Relaxed structures: R-3m Sb2Te3(0001) on F-43m InP(111)B

4 cells of Sb2Te3(0001) on 4 of InP(111)B, with [2-1-10] along [10-1]; the film is strained by −2.8% and −2.8% in the plane and +2.9% along its normal. The learned potential PET-MAD placed the film on the substrate, for up to three pairs of terminations. DFT then relaxed up to 6 Å on each side of the interface, with the rest of the substrate held and the rest of the film rigid, and the same atoms of each slab alone.

The interface (28 In, 28 P, 24 Sb and 36 Te atoms), relaxed in r2SCAN+rVV10:
116
Lattice="8.3241 0 0 -4.162 7.2089 0 0 0 69.12" pbc="T T F"
P -2.079 6.01 7.178
In -2.077 3.839 8.746
In -3.952 7.098 8.753
In -0.203 7.091 8.754
P 6.247 1.202 9.336
In 2.088 3.614 9.637
P 2.087 1.191 9.927
P -0.014 4.817 9.927
P 4.189 4.822 9.928
In 6.242 1.203 12.116
In 2.081 1.203 12.453
In 0.002 4.806 12.452
In 4.161 4.806 12.453
P 0 2.403 13.213
P 4.162 2.403 13.213
P -2.081 6.007 13.213
P 2.081 6.007 13.213
In 0 2.403 15.761
In 4.162 2.403 15.761
In -2.081 6.007 15.761
In 2.081 6.007 15.761
P 0 0 16.611
P 4.162 0 16.611
P -2.081 3.604 16.611
P 2.081 3.604 16.611
In 0 0 19.16
In 4.162 0 19.16
In -2.081 3.604 19.16
In 2.081 3.604 19.16
P 2.081 1.202 20.009
P 6.243 1.202 20.009
P 0 4.806 20.009
P 4.162 4.806 20.009
In 2.081 1.202 22.558
In 6.243 1.202 22.558
In 0 4.806 22.558
In 4.162 4.806 22.558
P 0 2.403 23.407
P 4.162 2.403 23.407
P -2.081 6.007 23.407
P 2.081 6.007 23.407
In -0.011 2.385 25.958
In 4.15 2.405 25.963
In -2.103 6.015 25.958
In 2.086 6.018 25.958
P -2.07 3.614 26.815
P 2.049 3.617 26.816
P -0.008 7.187 26.814
P 4.156 7.207 26.792
In 4.146 0.382 29.338
In 2.407 3.404 29.339
In 5.897 3.412 29.338
In 4.154 7.202 29.345
P 2.013 1.165 30.418
P 6.29 1.164 30.406
P 4.149 4.865 30.417
Te -0.013 2.427 33.025
Te -2.072 5.987 33.016
Te 2.04 5.982 33.026
Te 4.144 2.398 33.052
Sb 8.294 0.002 34.776
Sb 2.052 3.605 34.781
Sb 6.22 3.608 34.766
Sb -0.029 7.203 34.766
Te 2.045 1.193 36.84
Te 6.226 1.194 36.834
Te 4.137 4.817 36.84
Te -0.029 4.806 36.87
Sb -0.027 2.403 38.854
Sb 4.135 2.403 38.854
Sb -2.109 6.007 38.854
Sb 2.054 6.007 38.854
Te 2.053 3.603 40.605
Te 6.215 3.603 40.605
Te -0.028 7.208 40.605
Te 4.134 7.208 40.605
Te 2.053 1.201 43.72
Te 6.215 1.201 43.72
Te -0.028 4.805 43.72
Te 4.134 4.805 43.72
Sb -0.027 2.403 45.469
Sb 4.135 2.403 45.469
Sb -2.108 6.008 45.469
Sb 2.054 6.008 45.469
Te 2.053 3.603 47.505
Te 6.215 3.603 47.505
Te -0.028 7.208 47.505
Te 4.134 7.208 47.505
Sb 2.054 1.201 49.539
Sb 6.215 1.201 49.539
Sb -0.028 4.806 49.539
Sb 4.135 4.806 49.539
Te -0.028 2.402 51.29
Te 4.134 2.402 51.29
Te -2.109 6.006 51.29
Te 2.053 6.006 51.29
Te 2.053 3.604 54.405
Te 6.215 3.604 54.405
Te -0.028 7.208 54.405
Te 4.134 7.208 54.405
Sb 2.054 1.202 56.155
Sb 6.216 1.202 56.155
Sb -0.027 4.806 56.155
Sb 4.135 4.806 56.155
Te -0.029 2.405 58.183
Te 4.133 2.405 58.183
Te -2.11 6.009 58.183
Te 2.052 6.009 58.183
Sb 4.134 0.005 60.211
Sb 8.296 0.005 60.211
Sb 2.053 3.61 60.211
Sb 6.215 3.61 60.211
Te 2.054 1.206 61.954
Te 6.216 1.206 61.954
Te -0.027 4.81 61.954
Te 4.136 4.81 61.954

The strained slab of R-3m Sb2Te3(0001) alone (24 Sb and 36 Te atoms), relaxed in r2SCAN+rVV10:
60
Lattice="8.3241 0 0 -4.162 7.2089 0 0 0 43.2" pbc="T T F"
Te -0.019 2.395 7.153
Te 4.143 2.395 7.153
Te -2.1 5.999 7.153
Te 2.062 5.999 7.153
Sb 2.063 3.599 8.898
Sb 6.225 3.599 8.898
Sb -0.018 7.203 8.898
Sb 4.144 7.203 8.898
Te 2.06 1.196 10.924
Te 6.222 1.196 10.924
Te -0.021 4.8 10.924
Te 4.141 4.8 10.924
Sb -0.021 2.395 12.947
Sb 4.141 2.395 12.947
Sb -2.102 5.999 12.947
Sb 2.06 5.999 12.947
Te 2.059 3.596 14.698
Te 6.221 3.596 14.698
Te -0.022 7.2 14.698
Te 4.14 7.2 14.698
Te 2.06 1.193 17.813
Te 6.222 1.193 17.813
Te -0.021 4.797 17.813
Te 4.141 4.797 17.813
Sb -0.02 2.395 19.563
Sb 4.142 2.395 19.563
Sb -2.101 6 19.563
Sb 2.061 6 19.563
Te 2.059 3.595 21.598
Te 6.221 3.595 21.598
Te -0.022 7.2 21.598
Te 4.141 7.2 21.598
Sb 2.06 1.194 23.632
Sb 6.222 1.194 23.632
Sb -0.021 4.798 23.632
Sb 4.141 4.798 23.632
Te -0.022 2.394 25.383
Te 4.14 2.394 25.383
Te -2.103 5.999 25.383
Te 2.059 5.999 25.383
Te 2.06 3.596 28.498
Te 6.222 3.596 28.498
Te -0.021 7.2 28.498
Te 4.141 7.2 28.498
Sb 2.061 1.194 30.248
Sb 6.223 1.194 30.248
Sb -0.02 4.798 30.248
Sb 4.142 4.798 30.248
Te -0.022 2.397 32.276
Te 4.14 2.397 32.276
Te -2.103 6.001 32.276
Te 2.059 6.001 32.276
Sb 2.06 3.602 34.304
Sb 6.222 3.602 34.304
Sb -0.021 7.206 34.304
Sb 4.141 7.206 34.304
Te 2.061 1.198 36.047
Te 6.223 1.198 36.047
Te -0.02 4.802 36.047
Te 4.142 4.802 36.047
